Relaxed structures from a DFT study of Sb on Ga's site at the extrinsic stacking fault on (0001) in GaN (P63mc)

They can include metastable forms and reference structures, such as a clean host or a free molecule. Learned potentials proposed many of the starting structures, and made any amorphous part.

A guest at one site (Ga131N132Sb), relaxed in r2SCAN:
264
Lattice="9.551 -5.5143 0 0 11.0286 0 0 0 28.5262" pbc="T T T"
Ga 4.786 -2.758 0.002
Ga 7.971 -2.749 0
Ga 6.375 0.006 0.006
Ga 7.981 2.768 0.007
Ga 0.005 5.524 0.002
Ga 3.193 5.517 0.006
Ga 6.388 5.527 0.007
Ga 1.605 8.277 0
Ga 3.206 -0.016 0.069
Ga 1.589 2.785 0.069
Ga 4.849 2.8 0.097
N 0.017 0.01 1.949
N 4.79 -2.753 1.953
N 7.971 -2.749 1.952
N 3.199 -0.017 2.006
N 6.379 0.008 1.959
N 1.585 2.778 2.006
N 4.829 2.787 2.033
N 7.979 2.766 1.957
N 0.011 5.524 1.953
N 3.197 5.52 1.959
N 6.385 5.526 1.957
N 1.605 8.277 1.952
Ga 6.382 -3.667 2.597
Ga 1.597 -0.919 2.613
Ga 4.797 -0.921 2.617
Ga 7.973 -0.913 2.597
Ga 0.003 1.843 2.613
Ga 6.401 1.842 2.627
Ga 3.205 1.85 2.584
Ga 1.601 4.615 2.617
Ga 4.796 4.622 2.627
Ga 7.976 4.604 2.597
Ga 0.016 7.36 2.597
Ga 3.196 7.361 2.597
N 6.379 -3.669 4.548
N 7.972 -0.914 4.548
N 3.196 1.845 4.547
N 7.97 4.601 4.548
N 0.012 7.358 4.548
N 3.195 7.361 4.548
N 1.598 -0.915 4.559
N 4.792 -0.916 4.562
N 0.006 1.841 4.559
N 6.388 1.839 4.57
N 1.603 4.608 4.562
N 4.787 4.612 4.57
Ga 4.787 -2.754 5.194
Ga 7.969 -2.75 5.193
Ga 0.008 0.004 5.197
Ga 3.195 0.008 5.186
Ga 6.383 0.002 5.2
Ga 1.604 2.762 5.186
Ga 4.787 2.763 5.187
Ga 7.975 2.765 5.196
Ga 0.009 5.522 5.194
Ga 3.193 5.526 5.2
Ga 6.382 5.524 5.196
Ga 1.603 8.276 5.193
N 4.783 -2.755 7.142
N 7.966 -2.752 7.142
N 0.007 0.004 7.144
N 3.191 0.004 7.138
N 6.376 0.003 7.146
N 1.599 2.761 7.138
N 4.784 2.762 7.139
N 7.969 2.763 7.144
N 0.006 5.519 7.142
N 3.191 5.52 7.146
N 6.378 5.52 7.144
N 1.6 8.274 7.142
Ga 6.375 -3.672 7.782
Ga 1.6 -0.915 7.778
Ga 4.782 -0.916 7.779
Ga 7.967 -0.915 7.783
Ga 0.008 1.843 7.778
Ga 3.191 1.842 7.776
Ga 6.375 1.843 7.778
Ga 1.598 4.598 7.779
Ga 4.784 4.599 7.778
Ga 7.967 4.6 7.783
Ga 0.008 7.356 7.782
Ga 3.191 7.357 7.783
N 6.371 -3.674 9.73
N 1.596 -0.917 9.728
N 4.779 -0.917 9.728
N 7.963 -0.917 9.731
N 0.004 1.84 9.728
N 3.188 1.84 9.726
N 6.371 1.84 9.728
N 1.595 4.597 9.728
N 4.78 4.597 9.728
N 7.963 4.597 9.731
N 0.004 7.354 9.73
N 3.188 7.355 9.731
Ga 4.779 -2.755 10.365
Ga 7.963 -2.756 10.366
Ga 0.004 0.002 10.364
Ga 3.187 0.002 10.364
Ga 6.37 0.002 10.364
Ga 1.596 2.759 10.364
Ga 4.779 2.759 10.364
Ga 7.963 2.759 10.365
Ga 0.004 5.516 10.365
Ga 3.187 5.515 10.364
Ga 6.371 5.516 10.365
Ga 1.595 8.274 10.366
N 4.775 -2.758 12.316
N 7.96 -2.758 12.316
N 0.001 0 12.315
N 3.184 0 12.315
N 6.367 0 12.315
N 1.592 2.757 12.315
N 4.775 2.757 12.315
N 7.959 2.757 12.316
N 0 5.514 12.316
N 3.183 5.514 12.315
N 6.367 5.514 12.316
N 1.592 8.271 12.316
Ga 7.959 -4.596 12.954
Ga 3.184 -1.838 12.954
Ga 6.367 -1.839 12.954
Ga 1.592 0.919 12.955
Ga 4.775 0.919 12.955
Ga 7.958 0.919 12.954
Ga 0 3.676 12.954
Ga 3.183 3.675 12.955
Ga 6.367 3.675 12.954
Ga 1.591 6.433 12.954
Ga 4.775 6.432 12.954
Ga 0 9.19 12.954
N 6.363 -1.842 14.905
N 9.548 -1.84 14.905
N 1.589 0.917 14.906
N 4.772 0.917 14.907
N 7.954 0.917 14.905
N 3.18 3.673 14.907
N 6.363 3.673 14.904
N 9.547 3.674 14.905
N 1.587 6.431 14.905
N 4.771 6.43 14.905
N 7.956 6.43 14.905
N 3.18 9.188 14.905
Ga 9.547 -3.678 15.544
Ga 4.772 -0.922 15.545
Ga 7.955 -0.922 15.541
Ga 3.18 1.835 15.546
Ga 6.363 1.836 15.545
Ga 9.545 1.836 15.543
Ga 1.587 4.593 15.545
Ga 4.772 4.592 15.545
Ga 7.954 4.592 15.543
Ga 3.179 7.35 15.541
Ga 6.363 7.348 15.543
Ga 1.588 10.106 15.544
N 9.542 -3.68 17.495
N 4.769 -0.924 17.497
N 7.951 -0.924 17.49
N 3.176 1.833 17.498
N 6.359 1.836 17.496
N 9.541 1.835 17.493
N 1.584 4.592 17.497
N 4.769 4.589 17.496
N 7.949 4.589 17.493
N 3.176 7.348 17.49
N 6.36 7.344 17.493
N 1.585 10.103 17.495
Ga 7.947 -2.76 18.132
Ga 3.176 -0.006 18.136
Ga 6.363 -0.003 18.132
Ga 9.539 -0.003 18.132
Ga 1.583 2.753 18.136
Ga 4.767 2.752 18.141
Ga 7.95 2.753 18.139
Ga 3.179 5.511 18.132
Ga 6.359 5.508 18.139
Ga 9.54 5.508 18.128
Ga 1.583 8.262 18.132
Ga 4.768 8.262 18.132
N 7.94 -2.761 20.08
N 3.174 -0.011 20.088
N 6.365 -0.002 20.079
N 9.533 -0.001 20.078
N 4.763 2.749 20.094
N 1.577 2.754 20.088
N 7.945 2.751 20.09
N 3.181 5.513 20.079
N 6.356 5.505 20.09
N 9.533 5.504 20.073
N 1.58 8.256 20.08
N 4.766 8.256 20.078
Ga 9.527 -3.688 20.706
Ga 4.781 -0.935 20.702
Ga 7.95 -0.926 20.728
Ga 3.168 1.829 20.723
Ga 6.356 1.83 20.731
Ga 9.537 1.832 20.73
Ga 1.581 4.607 20.702
Ga 4.763 4.589 20.731
Ga 7.947 4.588 20.731
Ga 3.174 7.348 20.728
Ga 6.355 7.342 20.73
Ga 1.57 10.094 20.706
N 9.515 -3.694 22.647
N 4.799 -0.946 22.638
N 1.581 4.629 22.638
N 1.558 10.087 22.647
N 7.952 -0.929 22.682
N 3.152 1.819 22.686
N 6.348 1.829 22.688
N 9.529 1.835 22.68
N 4.758 4.583 22.688
N 7.944 4.586 22.684
N 6.354 7.335 22.68
N 3.172 7.35 22.682
Ga 3.183 -0.067 23.233
Ga 1.534 2.789 23.233
Ga 7.942 -2.768 23.324
Ga 6.359 -0.012 23.322
Ga 9.537 0 23.324
Ga 4.75 2.742 23.306
Ga 7.942 2.753 23.328
Ga 3.17 5.513 23.322
Ga 6.355 5.501 23.328
Ga 9.541 5.508 23.313
Ga 1.574 8.261 23.324
Ga 4.769 8.258 23.324
N 3.233 -0.271 25.129
N 1.382 2.935 25.129
N 7.916 -2.764 25.279
N 0.005 0.003 25.273
N 6.359 -0.007 25.281
N 9.504 0.042 25.277
N 4.752 2.743 25.284
N 7.932 2.765 25.284
N 3.174 5.51 25.281
N 6.36 5.486 25.284
N 1.564 8.237 25.279
N 4.789 8.209 25.277
Ga 9.514 -3.658 25.911
Ga 4.814 -0.998 25.917
Ga 7.952 -0.925 25.923
Ga 6.367 1.824 25.943
Ga 9.52 1.851 25.932
Ga 4.763 4.602 25.943
Ga 7.96 4.595 25.927
Ga 1.543 4.667 25.918
Ga 3.175 7.348 25.923
Ga 6.363 7.318 25.932
Ga 1.589 10.068 25.911
Sb 3.011 1.738 25.991
N 6.381 -3.672 27.884
N 1.619 -0.91 27.876
N 4.784 -0.918 27.877
N 7.965 -0.912 27.879
N 6.385 1.849 27.894
N 0.022 1.857 27.876
N 1.598 4.602 27.877
N 4.794 4.605 27.894
N 7.978 4.606 27.882
N 0.01 7.362 27.884
N 3.193 7.354 27.879
N 3.253 1.878 28.206
Ga 0.024 0.014 28.518

A guest at one site (Ga131N132Sb), relaxed in r2SCAN:
264
Lattice="9.551 -5.5143 0 0 11.0286 0 0 0 28.5262" pbc="T T T"
Ga 6.372 0.033 -0.001
Ga 7.972 2.75 0.011
Ga 3.216 5.502 -0.001
Ga 6.368 5.528 0.011
Sb 0.172 0.1 0.058
N 7.951 -2.759 1.945
N 3.163 -0.019 1.944
N 9.542 -0.002 1.947
N 1.565 2.748 1.944
N 4.757 2.746 1.95
N 1.587 8.265 1.945
N 4.77 8.264 1.947
N 6.354 -0.004 1.952
N 7.941 2.747 1.961
N 3.174 5.505 1.952
N 6.35 5.503 1.961
N 9.483 5.474 2.274
Ga 4.764 -0.928 2.593
Ga 7.949 -0.918 2.596
Ga 3.16 1.824 2.586
Ga 6.348 1.825 2.601
Ga 9.543 1.835 2.6
Ga 1.579 4.589 2.593
Ga 4.755 4.584 2.601
Ga 3.18 7.343 2.596
Ga 6.361 7.346 2.6
Ga 9.529 -3.66 2.663
Ga 7.886 4.553 2.691
Ga 1.595 10.082 2.663
N 4.764 -0.928 4.546
N 7.946 -0.924 4.547
N 3.167 1.828 4.543
N 1.579 4.589 4.546
N 3.173 7.342 4.547
N 9.537 -3.66 4.599
N 6.35 1.826 4.551
N 9.538 1.832 4.553
N 4.757 4.586 4.551
N 7.907 4.565 4.627
N 6.356 7.344 4.553
N 1.6 10.088 4.6
Ga 7.938 -2.755 5.211
Ga 3.182 -0.005 5.207
Ga 6.353 -0.01 5.191
Ga 9.539 -0.009 5.191
Ga 4.76 2.748 5.19
Ga 7.939 2.73 5.221
Ga 1.587 2.757 5.207
Ga 3.169 5.506 5.191
Ga 6.334 5.51 5.221
Ga 9.53 5.502 5.178
Ga 1.584 8.252 5.211
Ga 4.763 8.265 5.191
N 6.356 -0.008 7.142
N 9.541 -0.009 7.142
N 4.765 2.751 7.142
N 3.172 5.508 7.142
N 9.539 5.507 7.141
N 4.763 8.266 7.142
N 7.943 -2.76 7.155
N 3.178 -0.003 7.153
N 7.949 2.74 7.164
N 1.587 2.753 7.153
N 6.348 5.513 7.164
N 1.581 8.258 7.156
Ga 9.541 -3.685 7.78
Ga 4.767 -0.926 7.787
Ga 7.949 -0.923 7.788
Ga 3.176 1.833 7.791
Ga 6.353 1.828 7.79
Ga 9.542 1.826 7.794
Ga 1.582 4.59 7.787
Ga 4.76 4.587 7.79
Ga 7.949 4.589 7.781
Ga 3.176 7.344 7.788
Ga 6.353 7.35 7.794
Ga 1.58 10.104 7.78
N 9.544 -3.68 9.732
N 4.769 -0.925 9.736
N 7.952 -0.922 9.736
N 3.177 1.834 9.738
N 6.358 1.832 9.738
N 9.545 1.832 9.74
N 1.584 4.592 9.736
N 4.766 4.589 9.738
N 7.952 4.59 9.733
N 3.178 7.347 9.736
N 6.359 7.349 9.74
N 1.585 10.105 9.732
Ga 7.954 -2.761 10.371
Ga 3.176 -0.005 10.37
Ga 6.36 -0.005 10.374
Ga 9.544 -0.005 10.375
Ga 1.584 2.753 10.37
Ga 4.768 2.752 10.376
Ga 7.952 2.753 10.37
Ga 3.176 5.51 10.374
Ga 6.36 5.509 10.37
Ga 9.544 5.51 10.368
Ga 1.586 8.268 10.371
Ga 4.768 8.267 10.375
N 7.956 -2.759 12.322
N 3.18 -0.003 12.322
N 6.364 -0.003 12.324
N 9.548 -0.003 12.325
N 1.588 2.755 12.322
N 4.772 2.755 12.325
N 7.956 2.755 12.322
N 3.18 5.512 12.324
N 6.364 5.512 12.322
N 9.548 5.512 12.321
N 1.589 8.269 12.322
N 4.772 8.269 12.325
Ga 6.365 -1.841 12.962
Ga 9.548 -1.841 12.963
Ga 1.589 0.917 12.961
Ga 4.772 0.917 12.962
Ga 7.956 0.917 12.962
Ga 3.18 3.674 12.962
Ga 6.365 3.674 12.962
Ga 9.548 3.674 12.96
Ga 1.589 6.432 12.962
Ga 4.773 6.431 12.962
Ga 7.957 6.431 12.96
Ga 3.18 9.189 12.963
N 7.96 -4.596 14.912
N 3.184 -1.838 14.913
N 6.368 -1.839 14.913
N 1.592 0.919 14.912
N 4.776 0.919 14.913
N 7.96 0.919 14.913
N 0.001 3.676 14.913
N 3.184 3.676 14.913
N 6.368 3.676 14.912
N 1.592 6.434 14.913
N 4.776 6.433 14.913
N 0.001 9.191 14.912
Ga 6.369 -3.677 15.551
Ga 1.592 -0.919 15.552
Ga 4.777 -0.919 15.551
Ga 7.96 -0.919 15.551
Ga 0.001 1.838 15.552
Ga 3.184 1.838 15.552
Ga 6.368 1.838 15.551
Ga 1.593 4.595 15.551
Ga 4.777 4.595 15.551
Ga 7.96 4.596 15.551
Ga 0.001 7.353 15.551
Ga 3.184 7.353 15.551
N 6.372 -3.675 17.502
N 1.596 -0.917 17.503
N 4.78 -0.916 17.501
N 7.963 -0.917 17.501
N 0.004 1.84 17.503
N 3.188 1.84 17.503
N 6.372 1.841 17.501
N 1.597 4.597 17.501
N 4.781 4.597 17.501
N 7.964 4.598 17.502
N 0.004 7.355 17.502
N 3.188 7.354 17.501
Ga 4.78 -2.755 18.139
Ga 7.964 -2.755 18.143
Ga 0.004 0.002 18.144
Ga 3.189 0.002 18.142
Ga 6.372 0.004 18.141
Ga 1.596 2.76 18.142
Ga 4.782 2.76 18.141
Ga 7.963 2.76 18.143
Ga 0.005 5.517 18.139
Ga 3.19 5.516 18.141
Ga 6.373 5.516 18.143
Ga 1.596 8.273 18.143
N 4.784 -2.753 20.086
N 7.966 -2.752 20.093
N 0.008 0.004 20.094
N 3.193 0.003 20.091
N 6.375 0.007 20.089
N 1.599 2.763 20.091
N 4.786 2.763 20.089
N 7.966 2.763 20.092
N 0.008 5.519 20.086
N 3.195 5.517 20.089
N 6.376 5.516 20.092
N 1.6 8.274 20.093
Ga 6.372 -3.674 20.726
Ga 1.601 -0.915 20.729
Ga 4.788 -0.916 20.726
Ga 7.967 -0.91 20.725
Ga 0.008 1.843 20.729
Ga 3.195 1.844 20.722
Ga 6.376 1.844 20.733
Ga 1.601 4.604 20.726
Ga 4.785 4.599 20.733
Ga 7.968 4.6 20.734
Ga 0.005 7.355 20.726
Ga 3.196 7.354 20.725
N 6.37 -3.675 22.673
N 1.607 -0.916 22.681
N 4.795 -0.916 22.674
N 7.969 -0.904 22.672
N 0.01 1.849 22.681
N 3.202 1.848 22.666
N 6.379 1.847 22.684
N 1.604 4.61 22.674
N 4.79 4.6 22.684
N 7.972 4.602 22.688
N 0.003 7.353 22.673
N 3.202 7.353 22.672
Ga 4.785 -2.751 23.322
Ga 7.954 -2.742 23.295
Ga 0.016 0.009 23.317
Ga 3.208 0.012 23.3
Ga 6.38 0.009 23.323
Ga 1.614 2.772 23.299
Ga 4.788 2.764 23.325
Ga 7.972 2.762 23.324
Ga 0.01 5.518 23.322
Ga 3.198 5.52 23.323
Ga 6.379 5.522 23.324
Ga 1.603 8.259 23.295
N 7.936 -2.731 25.232
N 3.22 0.017 25.241
N 1.626 2.78 25.241
N 1.603 8.237 25.232
N 4.783 -2.748 25.276
N 0.032 0.018 25.28
N 6.381 0.017 25.274
N 4.791 2.766 25.277
N 7.977 2.769 25.281
N 0.012 5.516 25.276
N 3.206 5.517 25.274
N 6.387 5.523 25.281
Ga 1.65 -0.952 25.827
Ga 0.001 1.905 25.827
Ga 6.376 -3.665 25.916
Ga 4.793 -0.909 25.917
Ga 7.966 -0.906 25.918
Ga 3.194 1.844 25.907
Ga 6.38 1.851 25.922
Ga 1.61 4.605 25.917
Ga 4.793 4.599 25.922
Ga 7.985 4.61 25.899
Ga 0.014 7.354 25.916
Ga 3.199 7.352 25.918
N 9.502 -3.405 27.723
N 1.801 9.932 27.723
N 6.376 -3.67 27.875
N 4.819 -0.912 27.872
N 7.946 -0.857 27.871
N 3.179 1.835 27.867
N 6.375 1.865 27.877
N 1.62 4.629 27.872
N 4.803 4.587 27.877
N 7.982 4.608 27.877
N 3.232 7.31 27.871
N 0.01 7.356 27.875
Ga 4.783 -2.752 28.516
Ga 7.922 -2.679 28.511
Ga 3.221 -0.018 28.505
Ga 1.595 2.798 28.505
Ga 4.775 2.756 28.521
Ga 0.009 5.518 28.516
Ga 1.641 8.199 28.511

A guest at one site (Ga131N132Sb), relaxed in r2SCAN:
264
Lattice="9.551 -5.5143 0 0 11.0286 0 0 0 28.5262" pbc="T T T"
Ga 6.367 0 0
Ga 3.185 5.516 0
Sb 9.547 -5.508 0.056
N 4.783 -2.761 1.95
N 7.97 -2.757 1.95
N 1.584 2.757 1.95
N 4.77 2.753 1.95
N 0.001 5.521 1.95
N 3.181 -0.009 1.951
N 6.368 -0.001 1.952
N 7.955 2.763 1.95
N 3.185 5.514 1.952
N 6.373 5.505 1.95
N 1.598 8.277 1.951
N 0.003 11.025 2.4
Ga 6.377 -3.682 2.599
Ga 4.781 -0.923 2.6
Ga 7.961 -0.915 2.599
Ga 3.177 1.833 2.6
Ga 6.363 1.835 2.6
Ga 1.592 4.6 2.6
Ga 4.773 4.592 2.6
Ga 3.19 7.349 2.6
Ga 0.001 7.361 2.6
Ga 1.628 -0.94 2.692
Ga 0.001 1.875 2.691
Ga 7.927 4.574 2.692
N 7.959 -0.914 4.55
N 1.595 4.6 4.55
N 4.771 4.593 4.55
N 6.371 -3.679 4.553
N 1.636 -0.945 4.629
N 4.783 -0.921 4.55
N 3.182 1.836 4.553
N 6.364 1.833 4.55
N 0.001 1.885 4.628
N 7.918 4.57 4.629
N 3.189 7.347 4.55
N 0.001 7.355 4.554
Ga 4.777 -2.758 5.194
Ga 7.949 -2.743 5.222
Ga 0.001 -0.001 5.155
Ga 3.204 0.002 5.223
Ga 6.369 -0.001 5.195
Ga 7.953 2.738 5.223
Ga 1.605 2.771 5.222
Ga 4.776 2.756 5.194
Ga 0.001 5.514 5.194
Ga 3.185 5.513 5.195
Ga 6.349 5.516 5.222
Ga 1.6 8.253 5.223
N 4.774 -2.757 7.145
N 0.001 -0.001 7.134
N 6.368 -0.001 7.146
N 4.779 2.758 7.145
N 0.001 5.511 7.145
N 3.185 5.514 7.146
N 7.951 -2.753 7.165
N 3.194 0.005 7.166
N 7.96 2.746 7.166
N 1.602 2.762 7.165
N 6.359 5.519 7.166
N 1.593 8.26 7.166
Ga 6.363 -3.674 7.799
Ga 1.589 -0.918 7.778
Ga 4.78 -0.921 7.794
Ga 7.96 -0.916 7.793
Ga 0.001 1.833 7.778
Ga 3.19 1.841 7.799
Ga 6.365 1.835 7.793
Ga 1.593 4.598 7.793
Ga 4.773 4.593 7.793
Ga 7.964 4.597 7.778
Ga 0.001 7.345 7.799
Ga 3.188 7.349 7.794
N 6.367 -3.676 9.745
N 1.593 -0.92 9.733
N 4.779 -0.921 9.742
N 7.961 -0.917 9.742
N 0.001 1.838 9.733
N 3.186 1.839 9.745
N 6.366 1.837 9.742
N 1.592 4.598 9.742
N 4.774 4.593 9.742
N 7.96 4.595 9.733
N 0.001 7.35 9.745
N 3.187 7.351 9.742
Ga 4.777 -2.758 10.38
Ga 7.962 -2.758 10.372
Ga 0.001 0 10.369
Ga 3.184 -0.002 10.372
Ga 6.368 0 10.378
Ga 1.591 2.757 10.372
Ga 4.776 2.757 10.38
Ga 7.959 2.758 10.372
Ga 0.001 5.514 10.38
Ga 3.185 5.514 10.378
Ga 6.369 5.512 10.372
Ga 1.594 8.272 10.372
N 4.776 -2.757 12.329
N 7.961 -2.757 12.325
N 0.001 0 12.322
N 3.184 -0.001 12.325
N 6.368 0 12.328
N 1.592 2.757 12.325
N 4.777 2.757 12.329
N 7.96 2.757 12.325
N 0.001 5.514 12.329
N 3.185 5.514 12.328
N 6.368 5.513 12.325
N 1.593 8.272 12.325
Ga 7.961 -4.596 12.962
Ga 3.184 -1.838 12.964
Ga 6.369 -1.839 12.964
Ga 1.592 0.918 12.962
Ga 4.775 0.918 12.964
Ga 7.96 0.92 12.964
Ga 0.001 3.675 12.964
Ga 3.184 3.675 12.964
Ga 6.369 3.676 12.964
Ga 1.593 6.434 12.964
Ga 4.777 6.432 12.964
Ga 0.001 9.191 12.962
N 7.96 -4.596 14.914
N 3.184 -1.838 14.915
N 6.368 -1.839 14.915
N 1.592 0.919 14.914
N 4.776 0.919 14.915
N 7.96 0.919 14.915
N 0.001 3.676 14.915
N 3.184 3.676 14.915
N 6.368 3.676 14.915
N 1.592 6.434 14.915
N 4.777 6.433 14.915
N 0.001 9.191 14.914
Ga 6.369 -3.677 15.552
Ga 1.592 -0.919 15.552
Ga 4.776 -0.919 15.552
Ga 7.96 -0.919 15.552
Ga 0.001 1.837 15.552
Ga 3.184 1.838 15.552
Ga 6.368 1.838 15.552
Ga 1.592 4.595 15.552
Ga 4.776 4.595 15.552
Ga 7.96 4.595 15.552
Ga 0.001 7.353 15.552
Ga 3.184 7.352 15.552
N 6.368 -3.676 17.504
N 1.592 -0.919 17.504
N 4.776 -0.919 17.502
N 7.959 -0.919 17.502
N 0.001 1.838 17.504
N 3.184 1.838 17.504
N 6.368 1.838 17.502
N 1.593 4.595 17.502
N 4.776 4.596 17.502
N 7.96 4.596 17.504
N 0.001 7.353 17.504
N 3.184 7.352 17.502
Ga 4.776 -2.757 18.14
Ga 7.96 -2.757 18.143
Ga 0 0 18.145
Ga 3.184 -0.001 18.143
Ga 6.368 0 18.141
Ga 1.592 2.757 18.143
Ga 4.776 2.757 18.14
Ga 7.959 2.757 18.143
Ga 0 5.514 18.14
Ga 3.184 5.514 18.141
Ga 6.368 5.514 18.143
Ga 1.593 8.272 18.143
N 4.775 -2.756 20.088
N 7.96 -2.756 20.093
N 0 0 20.095
N 3.185 -0.001 20.093
N 6.368 0 20.089
N 1.592 2.758 20.093
N 4.777 2.758 20.088
N 7.959 2.757 20.093
N 0 5.513 20.088
N 3.184 5.515 20.089
N 6.367 5.514 20.093
N 1.593 8.271 20.093
Ga 6.365 -3.675 20.723
Ga 1.593 -0.919 20.73
Ga 4.778 -0.92 20.728
Ga 7.96 -0.916 20.727
Ga 0 1.839 20.73
Ga 3.187 1.84 20.724
Ga 6.365 1.837 20.728
Ga 1.592 4.598 20.727
Ga 4.774 4.594 20.728
Ga 7.959 4.595 20.73
Ga 0 7.35 20.724
Ga 3.186 7.351 20.728
N 6.362 -3.673 22.67
N 1.595 -0.92 22.683
N 4.78 -0.921 22.677
N 7.959 -0.913 22.676
N 0 1.842 22.683
N 3.19 1.841 22.67
N 6.363 1.836 22.676
N 1.592 4.602 22.676
N 4.771 4.593 22.677
N 7.957 4.594 22.683
N 0.001 7.347 22.67
N 3.189 7.35 22.677
Ga 4.774 -2.756 23.323
Ga 7.949 -2.75 23.304
Ga 0 0.001 23.312
Ga 3.194 0.006 23.305
Ga 6.368 0 23.323
Ga 7.959 2.746 23.304
Ga 1.603 2.764 23.304
Ga 4.777 2.758 23.323
Ga 0 5.513 23.323
Ga 3.184 5.515 23.323
Ga 6.357 5.52 23.305
Ga 1.592 8.26 23.305
N 7.939 -2.745 25.249
N 7.96 2.735 25.25
N 1.612 2.769 25.249
N 4.773 -2.755 25.277
N 0 0.001 25.274
N 3.202 0.011 25.251
N 6.367 0.001 25.274
N 4.779 2.759 25.276
N 0 5.511 25.276
N 3.184 5.515 25.274
N 6.349 5.526 25.25
N 1.592 8.251 25.251
Ga 1.622 -0.936 25.844
Ga 0 1.877 25.84
Ga 7.928 4.577 25.842
Ga 6.366 -3.675 25.913
Ga 4.779 -0.919 25.918
Ga 7.957 -0.915 25.918
Ga 3.186 1.84 25.914
Ga 6.366 1.836 25.918
Ga 1.594 4.599 25.918
Ga 4.772 4.596 25.918
Ga 0 7.351 25.914
Ga 3.186 7.35 25.918
N 1.727 -0.998 27.771
N 0.002 2.009 27.761
N 7.819 4.512 27.766
N 6.376 -3.68 27.873
N 4.799 -0.927 27.873
N 7.953 -0.892 27.873
N 3.176 1.834 27.874
N 6.348 1.821 27.873
N 1.598 4.623 27.873
N 4.752 4.588 27.873
N 3.203 7.337 27.873
N 0 7.361 27.874
Ga 4.782 -2.76 28.521
Ga 7.944 -2.716 28.519
Ga 3.225 -0.005 28.521
Ga 7.933 2.722 28.52
Ga 1.609 2.799 28.519
Ga 4.77 2.754 28.521
Ga 0 5.521 28.521
Ga 6.326 5.508 28.52
Ga 1.618 8.238 28.521
